Relaxed structures from a DFT study of the asymmetric 87° grain boundary (1 -1 4)/(-1 1 -1) in L10 TiAl

They can include metastable forms and reference structures, such as a clean host or a free molecule. Learned potentials proposed many of the starting structures, and made any amorphous part.

A form of the boundary (97 Al and 97 Ti atoms), relaxed in r2SCAN:
194
Lattice="9.8293 0 -0.0011 -4.9672 10.9097 0.0003 0.3525 3.0774 29.4907" pbc="T T T"
Ti 0 0 0
Al 4.915 0 0
Al 1.57 7.306 0.014
Ti 6.47 7.31 0.105
Ti 0.822 2.514 0.836
Al 5.715 2.521 0.856
Ti -0.856 6.189 0.916
Al 4.035 6.173 0.869
Al 2.367 9.811 0.907
Ti -2.489 9.858 0.881
Al 6.536 5.02 1.719
Al 8.173 1.437 1.799
Ti 1.608 5.05 1.795
Ti 3.215 1.436 1.902
Al 4.861 8.792 1.87
Ti -0.108 8.723 1.951
Ti 5.695 0.357 2.633
Ti 4.106 4.004 2.625
Al -0.845 3.916 2.656
Ti 2.362 7.615 2.664
Al -2.544 7.698 2.719
Al 0.771 0.351 2.751
Ti 4.91 6.55 3.454
Al 1.578 2.95 3.562
Al 0.015 6.489 3.648
Ti 6.49 2.836 3.683
Al -1.728 10.193 3.722
Ti 3.139 10.163 3.654
Ti 7.321 5.355 4.3
Al 2.478 5.384 4.444
Al 4.025 1.854 4.459
Ti 8.88 1.725 4.581
Al 0.793 9.047 4.741
Ti 5.644 9.276 4.925
Al 3.279 7.905 5.17
Al 6.341 0.737 5.336
Ti 1.685 0.968 5.333
Ti -1.665 7.857 5.283
Ti -0.052 4.359 5.378
Al 4.894 4.451 5.357
Al 5.772 6.828 6.005
Ti 1.262 6.559 6.588
Ti -1.329 10.249 6.59
Ti 3.401 10.221 6.569
Ti 7.276 3.041 6.669
Al -1.947 5.656 6.903
Al 0.056 2.351 7.022
Ti 4.725 2.426 6.968
Ti 2.446 3.789 6.971
Al 3.956 7.474 7.658
Al -4.019 10.826 7.655
Al -0.731 7.703 7.797
Al 0.907 11.106 7.846
Ti 5.23 4.914 8.217
Ti 6.549 8.263 8.226
Ti 0.143 4.71 8.424
Al 3.157 1.175 8.524
Ti 1.678 8.626 8.525
Ti 8.274 1.117 8.675
Al 2.523 5.861 9.167
Al 5.913 2.369 9.385
Al 4.191 9.535 9.363
Al 0.925 2.273 9.47
Al 7.503 5.954 9.477
Al -0.773 9.631 9.451
Ti 3.399 3.395 10.043
Ti 4.975 7.002 10.226
Ti 8.338 3.38 10.307
Ti 0.137 6.994 10.293
Ti -3.209 10.616 10.281
Ti 1.794 10.617 10.432
Al 0.96 4.458 11.135
Al 5.845 4.474 11.116
Al -2.376 8.09 11.13
Al 2.552 8.073 11.163
Al 4.211 11.745 11.245
Al -0.741 11.781 11.167
Ti 3.367 5.546 11.995
Ti 6.707 1.927 12.068
Ti 1.78 1.953 12.083
Ti -1.494 5.555 12.095
Ti 0.067 9.202 12.062
Ti 4.971 9.175 12.066
Al 4.237 3.021 12.905
Al 5.857 6.63 12.921
Al 9.169 3.006 12.967
Al 0.95 6.65 12.96
Al -2.363 10.282 12.952
Al 2.563 10.262 13.021
Ti 1.788 4.117 13.848
Ti 6.713 4.081 13.847
Ti -1.493 7.729 13.866
Ti 3.412 7.699 13.858
Ti 0.112 11.364 13.863
Ti 5.036 11.357 13.873
Al 2.634 1.548 14.729
Al 4.255 5.17 14.715
Al 5.871 8.801 14.726
Al -0.66 5.186 14.764
Al 0.957 8.817 14.775
Al 2.577 12.439 14.762
Ti 0.175 2.629 15.618
Ti 5.099 2.623 15.627
Ti 1.799 6.288 15.633
Ti 6.704 6.257 15.625
Ti -1.501 9.905 15.644
Ti 3.424 9.869 15.642
Al 2.648 3.724 16.47
Al 7.574 3.704 16.538
Al 4.262 7.336 16.531
Al -3.957 10.981 16.524
Al -0.645 7.356 16.57
Al 0.974 10.966 16.586
Ti 0.24 4.811 17.424
Ti 5.145 4.784 17.428
Ti 6.705 8.431 17.396
Ti 3.432 12.033 17.407
Ti -1.496 12.06 17.423
Ti 1.845 8.441 17.496
Al 1 2.241 18.245
Al 5.952 2.206 18.324
Al 2.659 5.914 18.328
Al 7.587 5.896 18.361
Al -0.634 9.512 18.374
Al 4.251 9.528 18.356
Ti 3.418 3.369 19.058
Ti 8.42 3.371 19.21
Ti 5.074 6.993 19.197
Ti -3.127 10.606 19.184
Ti 0.236 6.985 19.264
Ti 1.812 10.591 19.448
Al 5.984 4.355 20.04
Al -2.291 8.033 20.014
Al 4.286 11.713 20.02
Al 1.021 4.451 20.128
Al -0.702 11.618 20.106
Al 2.688 8.126 20.324
Ti -3.062 12.87 20.816
Ti 3.533 5.36 20.966
Al 2.054 12.812 20.967
Ti 5.068 9.277 21.067
Ti -1.338 5.723 21.265
Ti -0.019 9.072 21.274
Al 4.304 2.88 21.645
Al 5.942 6.283 21.694
Al 9.23 3.16 21.836
Al 1.255 6.513 21.833
Ti 2.765 10.197 22.519
Ti 0.486 11.56 22.523
Al 5.155 11.635 22.469
Al 7.158 8.331 22.587
Ti -2.064 10.946 22.821
Ti 6.541 3.737 22.9
Ti 1.811 3.765 22.922
Ti 3.949 7.427 22.903
Al -0.561 7.158 23.486
Al 0.317 9.535 24.134
Ti 5.263 9.628 24.113
Ti 6.877 6.13 24.208
Ti 3.527 13.019 24.158
Al -1.13 13.249 24.155
Al 1.933 6.081 24.32
Ti -0.433 4.711 24.566
Al 4.419 4.94 24.75
Ti -3.669 12.261 24.91
Al 2.733 8.603 25.047
Al 1.187 12.132 25.032
Ti -2.11 8.631 25.191
Ti 2.073 3.823 25.836
Al 6.939 3.794 25.769
Al 5.196 7.497 25.843
Ti -1.279 11.151 25.808
Al 3.633 11.037 25.929
Ti 0.301 7.436 26.037
Al 4.44 13.636 26.739
Al 7.756 6.289 26.772
Ti 2.849 6.371 26.827
Al 6.057 10.071 26.835
Ti 1.105 9.982 26.865
Ti -0.484 13.629 26.858
Ti 5.319 5.263 27.54
Al 0.351 5.195 27.621
Ti 1.996 12.55 27.589
Ti 3.603 8.937 27.696
Al -2.962 12.55 27.691
Al -1.325 8.966 27.771
Ti 7.7 4.128 28.61
Al 2.844 4.176 28.584
Al 1.176 7.813 28.622
Ti 6.068 7.798 28.575
Al -0.504 11.465 28.635
Ti 4.389 11.472 28.655
Ti -1.258 6.676 29.386
Al 3.641 6.68 29.477
